Relaxed structures: Pm-3m BaMoO3(111) on P4/mbm Nb3Si2(111)

4 cells of BaMoO3(111) on 2 of Nb3Si2(111), with [1-21] along [1-10]; the film is strained by +3.5% and −3.7% in the plane and +0.4% along its normal. The learned potential PET-MAD placed the film on the substrate, for up to three pairs of terminations. DFT then relaxed up to 6 Å on each side of the interface, with the rest of the substrate held and the rest of the film rigid, and the same atoms of each slab alone.

The interface (20 Ba, 20 Mo, 60 Nb, 60 O and 40 Si atoms), relaxed in r2SCAN+rVV10:
200
Lattice="5.9607 7.4013 0 -9.1901 7.4013 0 0 0 38.4" pbc="T T F"
Si -8.02 8.008 6.539
Si -0.445 8.008 6.539
Si -6.551 9.836 6.545
Si 1.024 9.836 6.545
Nb 0.12 2.951 7.148
Si -1.961 4.63 7.14
Nb -1.495 10.352 7.148
Si -3.576 12.031 7.14
Nb -2.701 2.226 7.934
Nb 0.231 5.867 7.932
Nb -4.316 9.628 7.934
Nb -1.383 13.269 7.932
Nb -4.503 4.527 8.015
Nb 3.072 4.527 8.015
Nb -2.396 7.138 8.011
Nb 5.179 7.138 8.011
Si -5.049 7.118 8.305
Si 2.526 7.118 8.305
Nb -7.038 8.717 8.968
Nb 0.537 8.717 8.968
Si -0.487 1.895 9.377
Si 1.025 3.772 9.376
Si -2.102 9.297 9.377
Si -0.59 11.173 9.376
Nb -1.564 4.314 9.806
Nb -3.178 11.715 9.806
Si -3.601 5.95 10.026
Si 3.974 5.95 10.026
Nb -4.322 3.485 10.737
Nb -6.155 5.931 10.747
Nb 1.42 5.931 10.747
Nb -1.346 7.18 10.738
Nb -4.127 8.451 10.746
Nb 3.448 8.451 10.746
Nb -5.937 10.887 10.737
Nb -2.961 14.582 10.738
Si -6.696 8.442 11.469
Si 0.88 8.442 11.469
Nb 0.472 2.67 11.733
Nb -1.143 10.071 11.733
Si -2.124 3.209 12.158
Si -0.607 5.092 12.158
Si -3.739 10.61 12.158
Si -2.222 12.493 12.158
Nb -3.196 5.625 12.599
Nb 4.379 5.625 12.599
Si -5.202 7.24 12.874
Si 2.373 7.24 12.874
Nb -1.366 1.1 13.566
Nb -5.961 4.8 13.566
Nb 1.615 4.801 13.566
Nb -7.792 7.23 13.566
Nb -0.216 7.23 13.566
Nb -2.98 8.501 13.566
Nb -5.745 9.772 13.566
Nb 1.831 9.772 13.566
Si 0.856 2.361 14.258
Si -0.758 9.762 14.258
Nb -1.149 3.976 14.534
Nb -2.764 11.378 14.534
Si -3.743 4.516 14.963
Si -2.221 6.385 14.971
Si -5.358 11.92 14.99
Si -3.842 13.795 14.968
Nb -4.819 6.93 15.397
Nb 2.759 6.934 15.413
Si 0.736 8.548 15.723
Si -6.822 8.574 15.685
Nb -0.201 1.127 16.381
Nb 1.826 3.708 16.385
Nb -7.561 6.119 16.368
Nb 0.005 6.096 16.423
Nb -1.849 8.53 16.358
Nb -4.598 9.812 16.414
Nb 2.964 9.81 16.406
Nb 0.208 11.081 16.36
Si -0.727 3.63 17.106
Si -2.35 11.03 17.061
Nb -2.78 5.286 17.299
Nb -4.359 12.722 17.338
Si -5.332 5.8 17.798
Si -3.877 7.694 17.77
Si 3.747 7.7 17.759
Si 2.214 5.866 17.864
Nb -6.463 8.278 18.173
Nb 1.173 8.303 18.253
Si -0.894 9.857 18.766
Si 0.767 2.46 18.884
Nb -1.462 12.434 19.029
Nb -1.898 2.442 19.086
Nb 0.134 5.038 19.097
Nb -1.654 7.368 19.099
Nb -3.53 9.881 19.062
Nb -3.199 14.763 19.084
Nb 3.01 3.755 19.2
Nb 1.389 11.011 19.262
Si -2.393 4.919 19.861
Si -3.954 12.352 19.959
Nb -4.568 6.807 20.142
Nb 3.22 6.836 20.198
Mo 2.262 9.228 21.092
Mo 1.874 3.113 21.457
Mo -2.489 6.808 21.471
Mo -1.968 12.311 21.553
O 3.338 6.781 22.229
O -4.559 7.182 22.225
O -2.434 2.531 22.53
O 0.174 3.532 22.473
O -6.705 8.966 22.533
O 0.877 9.066 22.539
Ba -0.204 0.678 22.553
O -7.053 6.246 22.628
Ba 0.632 6.309 22.585
Ba -4.021 9.878 22.591
O -1.315 10.82 22.589
O 2.855 4.237 22.685
Ba -4.669 4.448 22.731
O -2.005 5.301 22.734
O -1.726 8.123 22.705
O -3.635 12.646 22.761
Mo -1.366 3.751 23.65
Mo 3.888 5.524 23.69
Mo -6.066 7.49 23.669
Mo -0.714 9.351 23.721
O -0.738 2.206 24.846
O -4.985 8.684 24.849
Ba 2.58 8.703 24.829
Ba 1.872 3.137 24.922
O -3.014 4.041 24.92
O -0.367 4.964 24.892
O -5.328 5.946 24.886
O 2.243 5.929 24.86
Ba -2.678 6.845 24.938
O 4.826 6.864 24.86
O -7.653 7.791 24.904
O -0.044 7.785 24.902
O -2.357 9.651 24.933
O 0.288 10.554 24.919
Ba -2.025 12.417 24.945
O -4.675 11.457 24.962
Mo -0.11 0.682 26.075
Mo -4.679 4.375 26.103
Mo 0.605 6.225 26.075
Mo -4.005 9.922 26.088
O 0.903 1.916 27.225
Ba -1.394 3.764 27.227
O 1.243 4.69 27.226
O -3.693 5.617 27.225
Ba 3.883 5.614 27.227
O -1.05 6.536 27.228
Ba -5.99 7.465 27.227
O 1.585 7.467 27.225
O -3.352 8.39 27.226
O 4.228 8.386 27.228
Ba -0.712 9.315 27.227
O -5.645 10.236 27.228
O 1.926 10.241 27.226
O -3.01 11.168 27.225
O -0.367 12.087 27.228
O -2.669 13.941 27.226
Mo 1.899 3.151 28.36
Mo -2.696 6.851 28.36
Mo 2.582 8.702 28.36
Mo -2.014 12.402 28.36
O -2.378 2.543 29.505
O 0.287 3.447 29.542
O 2.9 4.394 29.505
O -2.065 5.341 29.54
O -6.973 6.244 29.505
O -4.308 7.148 29.542
O 3.213 7.191 29.54
O -1.695 8.094 29.505
O -6.66 9.041 29.54
O 0.97 8.998 29.542
O -1.382 10.892 29.54
O -3.625 12.698 29.542
Ba -0.091 0.685 29.622
Ba -4.686 4.385 29.622
Ba 0.591 6.236 29.622
Ba -4.004 9.936 29.622
Mo -1.411 3.751 30.872
Mo 3.867 5.601 30.872
Mo -6.006 7.452 30.872
Mo -0.728 9.302 30.872
O -2.969 3.988 31.748
O -0.43 4.968 31.731
O 2.309 5.838 31.748
O 4.848 6.818 31.731
O -7.564 7.688 31.748
O -5.025 8.669 31.731
O -2.286 9.539 31.748
O 0.253 10.519 31.731
O -0.846 2.281 31.751
O -5.441 5.982 31.751
O -0.163 7.832 31.751
O -4.758 11.533 31.751
Ba 1.837 3.082 31.892
Ba -2.759 6.782 31.892
Ba 2.519 8.633 31.892
Ba -2.076 12.333 31.892

The strained slab of Pm-3m BaMoO3(111) alone (20 Ba, 20 Mo and 60 O atoms), relaxed in r2SCAN+rVV10:
100
Lattice="5.9607 7.4013 0 -9.1901 7.4013 0 0 0 24" pbc="T T F"
Mo 1.787 3.164 6.958
Mo -2.808 6.865 6.958
Mo 2.47 8.715 6.958
Mo -2.125 12.416 6.958
O 0.087 3.56 7.534
O -2.059 5.288 7.535
O 3.218 7.139 7.535
O -4.508 7.26 7.533
O -6.655 8.989 7.535
O 0.77 9.11 7.534
O -1.377 10.839 7.535
O -3.825 12.811 7.533
O -2.428 2.631 7.628
O 2.849 4.482 7.628
O -7.024 6.332 7.629
O -1.746 8.182 7.629
Ba -0.175 0.728 7.832
Ba -4.77 4.429 7.832
Ba 0.508 6.279 7.832
Ba -4.087 9.98 7.832
Mo -1.454 3.843 8.839
Mo 3.824 5.693 8.839
Mo -6.049 7.543 8.839
Mo -0.771 9.394 8.839
O -0.759 2.298 10.01
O -3.11 4.192 10.01
O -0.437 5.104 10.026
O -5.354 5.999 10.01
O 2.168 6.043 10.01
O 4.841 6.954 10.026
O -0.076 7.849 10.01
O -7.705 7.893 10.01
O -5.032 8.804 10.026
O -2.427 9.743 10.01
O 0.246 10.655 10.026
O -4.671 11.55 10.01
Ba 1.873 3.268 10.169
Ba -2.722 6.969 10.169
Ba 2.556 8.819 10.169
Ba -2.039 12.52 10.169
Mo -0.13 0.781 11.241
Mo -4.725 4.482 11.241
Mo 0.553 6.333 11.241
Mo -4.043 10.033 11.241
O 0.867 2.025 12.395
Ba -1.43 3.873 12.396
O 1.208 4.799 12.396
O -3.728 5.725 12.395
Ba 3.848 5.723 12.396
O -1.085 6.645 12.398
Ba -6.025 7.574 12.396
O 1.55 7.576 12.395
O -3.387 8.499 12.396
O 4.193 8.495 12.398
Ba -0.747 9.424 12.396
O -5.68 10.345 12.398
O 1.891 10.35 12.396
O -3.045 11.276 12.395
O -0.402 12.196 12.398
O -2.704 14.05 12.396
Mo 1.864 3.26 13.53
Mo -2.731 6.96 13.53
Mo 2.546 8.811 13.53
Mo -2.049 12.511 13.53
O -2.413 2.652 14.675
O 0.252 3.556 14.712
O 2.865 4.503 14.675
O -2.1 5.45 14.71
O -7.008 6.353 14.675
O -4.343 7.256 14.712
O 3.178 7.3 14.71
O -1.73 8.203 14.675
O 0.935 9.107 14.712
O -6.695 9.15 14.71
O -1.417 11.001 14.71
O -3.66 12.807 14.712
Ba -0.127 0.794 14.791
Ba -4.722 4.494 14.791
Ba 0.556 6.345 14.791
Ba -4.039 10.045 14.791
Mo -1.446 3.86 16.042
Mo 3.832 5.71 16.042
Mo -6.041 7.561 16.042
Mo -0.763 9.411 16.042
O -0.881 2.39 16.921
O -3.004 4.096 16.918
O -0.465 5.077 16.9
O 2.274 5.947 16.918
O -5.476 6.091 16.921
O 4.813 6.927 16.9
O -7.599 7.797 16.918
O -0.198 7.941 16.921
O -5.06 8.777 16.9
O -2.321 9.647 16.918
O 0.218 10.628 16.9
O -4.793 11.642 16.921
Ba 1.801 3.191 17.062
Ba -2.794 6.891 17.062
Ba 2.484 8.742 17.062
Ba -2.111 12.442 17.062

The interface (20 Ba, 20 Mo, 60 Nb, 60 O and 40 Si atoms), relaxed in r2SCAN+rVV10:
200
Lattice="5.9607 7.4013 0 -9.1901 7.4013 0 0 0 38.4" pbc="T T F"
Nb -5.47 7.454 6.674
Nb 2.106 7.454 6.674
Si -8.028 7.993 6.806
Si -0.453 7.993 6.806
Si -6.544 9.842 6.811
Si 1.031 9.842 6.811
Nb 0.099 2.967 7.468
Si -1.954 4.623 7.464
Nb -1.516 10.368 7.468
Si -3.569 12.025 7.464
Nb -7.287 5.899 8.225
Nb 0.288 5.899 8.225
Nb -4.336 9.564 8.225
Nb 3.239 9.564 8.225
Nb -4.495 4.559 8.336
Nb 3.08 4.559 8.336
Nb -2.431 7.121 8.335
Nb 5.145 7.121 8.335
Si -5.04 7.109 9.027
Si 2.535 7.109 9.027
Nb -7.08 8.748 9.287
Nb 0.495 8.748 9.287
Si -0.489 1.897 9.698
Si 1.023 3.773 9.696
Si -2.104 9.298 9.698
Si -0.592 11.174 9.696
Nb -1.556 4.306 10.133
Nb -3.17 11.707 10.133
Si -3.548 5.907 10.4
Si 4.027 5.907 10.4
Nb -6.15 5.907 11.106
Nb 1.425 5.907 11.106
Nb -8.91 7.18 11.059
Nb -1.335 7.18 11.059
Nb -4.103 8.45 11.105
Nb 3.473 8.45 11.105
Nb -5.934 10.875 11.057
Nb 1.642 10.875 11.057
Si -6.701 8.447 11.806
Si 0.874 8.447 11.806
Nb 0.465 2.676 12.063
Nb -1.149 10.077 12.063
Si -2.124 3.209 12.504
Si -0.607 5.092 12.504
Si -3.739 10.61 12.504
Si -2.222 12.493 12.504
Nb -3.196 5.625 12.945
Nb 4.379 5.625 12.945
Si -5.202 7.24 13.221
Si 2.373 7.24 13.221
Nb -1.366 1.1 13.912
Nb -5.961 4.8 13.912
Nb 1.615 4.801 13.912
Nb -7.792 7.23 13.912
Nb -0.216 7.23 13.912
Nb -2.98 8.501 13.912
Nb -5.745 9.772 13.912
Nb 1.831 9.772 13.912
Si 0.856 2.361 14.604
Si -0.758 9.762 14.604
Nb -1.159 3.991 14.85
Nb -2.758 11.388 14.882
Si -3.754 4.498 15.296
Si -2.217 6.406 15.3
Si -5.361 11.911 15.296
Si -3.834 13.797 15.298
Nb -4.822 6.908 15.767
Nb 2.751 6.911 15.763
Si -6.833 8.546 16.028
Si 0.741 8.533 16.09
Nb -0.265 1.133 16.694
Nb 1.836 3.687 16.713
Nb -4.588 9.795 16.727
Nb 2.979 9.772 16.701
Nb -7.552 6.118 16.763
Nb 0.011 6.099 16.752
Nb -1.833 8.536 16.765
Nb 0.225 11.055 16.769
Si -0.725 3.65 17.358
Si -2.295 11.094 17.455
Nb -2.801 5.291 17.553
Nb -4.397 12.668 17.569
Si -5.351 5.741 18.224
Si -3.855 7.641 18.178
Si 3.715 7.623 18.232
Si 2.246 5.81 18.273
Nb -6.459 8.227 18.508
Nb 1.053 8.177 18.65
Si 0.747 2.433 19.01
Si -0.891 9.88 19.129
Nb -1.947 2.477 19.266
Nb 0.137 4.989 19.387
Nb -3.58 9.937 19.359
Nb -9.103 7.364 19.451
Nb -6.221 11.073 19.58
Nb -1.733 7.395 19.739
Nb -1.338 12.487 19.821
Si -2.316 4.886 19.922
Nb -4.524 3.652 20.026
Si -3.955 12.426 20.01
Mo -4.174 6.366 20.385
Mo 0.423 7.083 21.147
Mo -0.426 1.774 21.284
Mo -4.45 10.744 21.679
O 2.816 3.653 21.761
O -1.238 12.9 21.808
O -1.434 7.55 21.983
O 1.648 10.77 22.006
O -4.066 6.62 22.312
Ba 3.559 6.583 22.329
Ba -6.401 8.23 22.319
O -2.053 1.871 22.422
O 0.947 5.529 22.412
O -9.007 7.443 22.422
O 1.337 8.22 22.544
Ba -0.978 10.175 22.461
O 0.575 2.806 22.574
O -3.691 9.274 22.625
Ba -1.643 4.702 22.679
O -3.519 12.044 22.741
Mo 1.626 4.05 23.505
Mo 2.301 9.544 23.495
Mo -2.35 13.322 23.473
Mo -2.993 7.754 23.563
O -7.182 7.099 24.633
O -2.684 3.427 24.717
Ba -4.952 5.274 24.655
O 2.715 5.264 24.666
O -2.29 6.197 24.738
O -1.909 8.937 24.731
O -6.827 9.887 24.676
O 0.694 9.919 24.701
O -1.576 11.771 24.681
Ba -0.345 1.574 24.766
O 0.048 4.366 24.812
Ba 0.36 7.111 24.762
O -4.563 7.998 24.787
O 2.986 8.053 24.769
O -3.874 13.67 24.816
Ba -4.222 10.824 24.913
Mo -1.658 4.649 25.947
Mo 3.642 6.502 25.91
Mo -6.226 8.343 25.886
Mo -0.936 10.213 25.897
O -0.992 3.115 27.064
Ba 1.648 4.039 27.065
O -3.285 4.96 27.066
O -0.651 5.892 27.063
O -5.588 6.815 27.064
O 1.992 6.811 27.066
Ba -2.948 7.74 27.065
O 4.627 7.742 27.063
O -7.88 8.661 27.066
O -0.31 8.666 27.064
O -5.246 9.592 27.063
Ba 2.33 9.59 27.065
O -2.603 10.512 27.066
O 0.032 11.443 27.063
O -4.905 12.366 27.064
Ba -2.265 13.291 27.065
Mo -0.337 1.576 28.198
Mo -4.932 5.276 28.198
Mo 0.346 7.127 28.198
Mo -4.249 10.827 28.198
O 0.664 2.818 29.343
O -3.931 6.519 29.343
O 1.347 8.369 29.343
O -3.248 12.07 29.343
O -1.949 1.872 29.38
O -4.301 3.765 29.378
O -6.544 5.572 29.38
O 0.977 5.616 29.378
O -1.266 7.423 29.38
O -8.896 7.466 29.378
O -3.618 9.316 29.378
O -5.861 11.123 29.38
Ba -1.645 4.66 29.46
Ba 3.633 6.511 29.46
Ba -6.239 8.361 29.46
Ba -0.962 10.211 29.46
Mo 1.631 4.026 30.71
Mo -2.964 7.727 30.71
Mo 2.314 9.577 30.71
Mo -2.281 13.278 30.71
O -2.666 3.393 31.569
O 0.073 4.263 31.586
O 2.612 5.243 31.569
O -2.398 6.257 31.589
O -7.261 7.093 31.569
O -4.522 7.963 31.586
O 2.879 8.107 31.589
O -1.983 8.944 31.569
O 0.756 9.814 31.586
O -6.994 9.957 31.589
O -1.716 11.808 31.589
O -3.839 13.514 31.586
Ba -0.399 1.507 31.73
Ba -4.994 5.207 31.73
Ba 0.283 7.058 31.73
Ba -4.312 10.758 31.73

The interface (20 Ba, 20 Mo, 60 Nb, 60 O and 40 Si atoms), relaxed in r2SCAN+rVV10:
200
Lattice="5.9607 7.4013 0 -9.1901 7.4013 0 0 0 38.4" pbc="T T F"
Si -0.388 3.362 6.583
Si -2.003 10.764 6.583
Nb -7.521 9.114 6.711
Nb 0.055 9.114 6.711
Nb -1.038 0.954 7.513
Nb 1.825 4.508 7.516
Nb -2.652 8.355 7.513
Nb 0.211 11.909 7.516
Nb -2.854 3.231 7.576
Nb -0.783 5.797 7.573
Nb -4.468 10.633 7.576
Nb -2.398 13.199 7.573
Si -3.449 5.828 7.764
Si 4.127 5.828 7.764
Nb -5.449 7.444 8.433
Nb 2.126 7.444 8.433
Si -8.038 7.984 8.878
Si -0.463 7.984 8.878
Si -6.534 9.852 8.883
Si 1.041 9.852 8.883
Nb 0.062 3.003 9.281
Nb -1.553 10.405 9.281
Si -1.992 4.654 9.531
Si -3.606 12.055 9.531
Nb -2.698 2.175 10.215
Nb -4.551 4.622 10.229
Nb 3.024 4.622 10.229
Nb 0.28 5.873 10.215
Nb -2.507 7.163 10.227
Nb 5.069 7.163 10.227
Nb -4.313 9.577 10.215
Nb -1.335 13.274 10.215
Si -5.075 7.137 10.933
Si 2.5 7.137 10.933
Nb -7.096 8.763 11.229
Nb 0.479 8.763 11.229
Si -0.487 1.907 11.648
Si 1.013 3.77 11.648
Si -2.102 9.308 11.648
Si -0.602 11.171 11.648
Nb -1.582 4.324 12.085
Nb -3.197 11.726 12.085
Si -3.588 5.94 12.36
Si 3.988 5.94 12.36
Nb -4.346 3.5 13.052
Nb -6.177 5.93 13.052
Nb 1.398 5.93 13.052
Nb -8.941 7.201 13.052
Nb -1.366 7.201 13.052
Nb -4.13 8.472 13.052
Nb 3.446 8.472 13.052
Nb -5.961 10.901 13.052
Si -6.719 8.462 13.743
Si 0.856 8.462 13.743
Nb 0.465 2.676 14.019
Nb -1.149 10.077 14.019
Si -2.124 3.209 14.46
Si -0.607 5.092 14.46
Si -3.739 10.61 14.46
Si -2.222 12.493 14.46
Nb -3.199 5.605 14.897
Nb 4.395 5.64 14.886
Si -5.217 7.244 15.149
Si 2.368 7.255 15.151
Nb -5.749 9.771 15.843
Nb -1.35 1.117 15.874
Nb 1.619 4.794 15.863
Nb -7.789 7.237 15.86
Nb -0.206 7.224 15.857
Nb -2.972 8.492 15.863
Nb 1.833 9.766 15.869
Nb -0.005 12.178 15.869
Si 0.895 2.337 16.601
Si -0.733 9.719 16.575
Nb -2.749 11.383 16.826
Nb -1.138 3.969 16.852
Si -5.34 11.942 17.231
Si -3.72 4.497 17.273
Si -2.235 6.373 17.262
Si -3.822 13.802 17.253
Nb -4.873 6.916 17.628
Nb 2.771 6.995 17.643
Si 0.753 8.56 18.245
Si -6.843 8.525 18.268
Nb 1.86 3.735 18.606
Nb 0.015 6.093 18.619
Nb -1.927 8.528 18.59
Nb -4.587 9.802 18.582
Nb 0.197 11.081 18.629
Nb -0.258 1.125 18.695
Nb -1.673 13.45 18.721
Nb -2.974 2.49 18.798
Si -2.366 10.997 19.521
Nb -4.368 12.758 19.518
Si -0.619 3.646 19.554
Nb -2.802 5.249 19.611
Si -5.405 5.772 19.956
Si 2.24 5.903 19.951
Si -3.915 7.653 20.011
Si 3.654 7.772 20.056
Mo -4.418 3.735 21.163
Mo 0.217 5.433 21.213
Mo -4.232 9.736 21.198
Mo 5.743 7.438 21.351
Ba -0.811 8.756 22.277
O -5.77 9.745 22.445
O 0.849 1.245 22.521
O -1.205 5.991 22.525
O 1.872 9.631 22.503
Ba -1.473 3.066 22.603
O 1.112 4.04 22.565
O -3.711 5.036 22.563
O 1.393 6.895 22.644
Ba -6.068 6.986 22.637
O -3.087 10.652 22.555
O -2.704 13.319 22.578
Ba 3.676 5.074 22.682
O 4.137 7.792 22.7
O -0.49 11.529 22.662
O -3.371 7.805 22.76
Mo 1.779 2.562 23.599
Mo 2.426 8.098 23.642
Mo -2.075 11.845 23.596
Mo -2.786 6.266 23.651
Ba 0.466 5.635 24.822
Ba -4.083 9.357 24.815
Ba 1.155 11.189 24.793
O 0.136 2.839 24.859
O 2.768 3.773 24.865
O -2.141 4.702 24.86
O -4.437 6.541 24.895
O 3.088 6.564 24.901
O -1.769 7.452 24.89
Ba 5.773 7.489 24.861
O -6.726 8.423 24.861
O 0.817 8.446 24.865
O 3.421 9.338 24.876
O -1.484 10.262 24.867
O -3.78 12.128 24.877
O -1.138 13.052 24.882
Mo -1.512 3.176 26.044
Mo -0.808 8.729 26.041
Mo 3.782 5.014 26.056
Mo -6.092 6.875 26.063
O -0.845 1.637 27.186
Ba 1.795 2.562 27.187
O -3.138 3.483 27.188
O -0.504 4.414 27.185
O -5.44 5.338 27.186
O 2.14 5.333 27.188
Ba -2.8 6.262 27.187
O 4.774 6.264 27.185
O -7.733 7.184 27.188
O -0.163 7.188 27.186
O -5.098 8.115 27.185
Ba 2.478 8.113 27.187
O -2.456 9.034 27.188
O 0.179 9.965 27.185
O -4.758 10.889 27.186
Ba -2.118 11.813 27.187
Mo 0.493 5.649 28.321
Mo 5.771 7.499 28.321
Mo -4.102 9.35 28.321
Mo 1.176 11.2 28.321
O 0.811 1.341 29.466
O 1.124 4.138 29.501
O -3.784 5.042 29.466
O -1.119 5.945 29.502
O 1.494 6.892 29.466
O -3.471 7.839 29.501
O 4.159 7.795 29.502
O -5.714 9.646 29.502
O 1.807 9.689 29.501
O -3.101 10.593 29.466
O -0.436 11.496 29.502
O -2.788 13.39 29.501
Ba -1.497 3.183 29.582
Ba 3.78 5.033 29.582
Ba -6.092 6.884 29.582
Ba -0.815 8.734 29.582
Mo 1.778 2.549 30.833
Mo -2.817 6.249 30.833
Mo 2.461 8.1 30.833
Mo -2.134 11.8 30.833
O 0.22 2.785 31.709
O 2.759 3.765 31.691
O -2.251 4.779 31.711
O -4.375 6.486 31.709
O 3.026 6.63 31.711
O -1.836 7.466 31.691
O 0.903 8.336 31.709
O -6.847 8.48 31.711
O 3.442 9.316 31.691
O -1.569 10.33 31.711
O -3.692 12.037 31.709
O -1.153 13.017 31.691
Ba 0.43 5.58 31.853
Ba 5.708 7.43 31.853
Ba -4.165 9.28 31.853
Ba 1.113 11.131 31.853
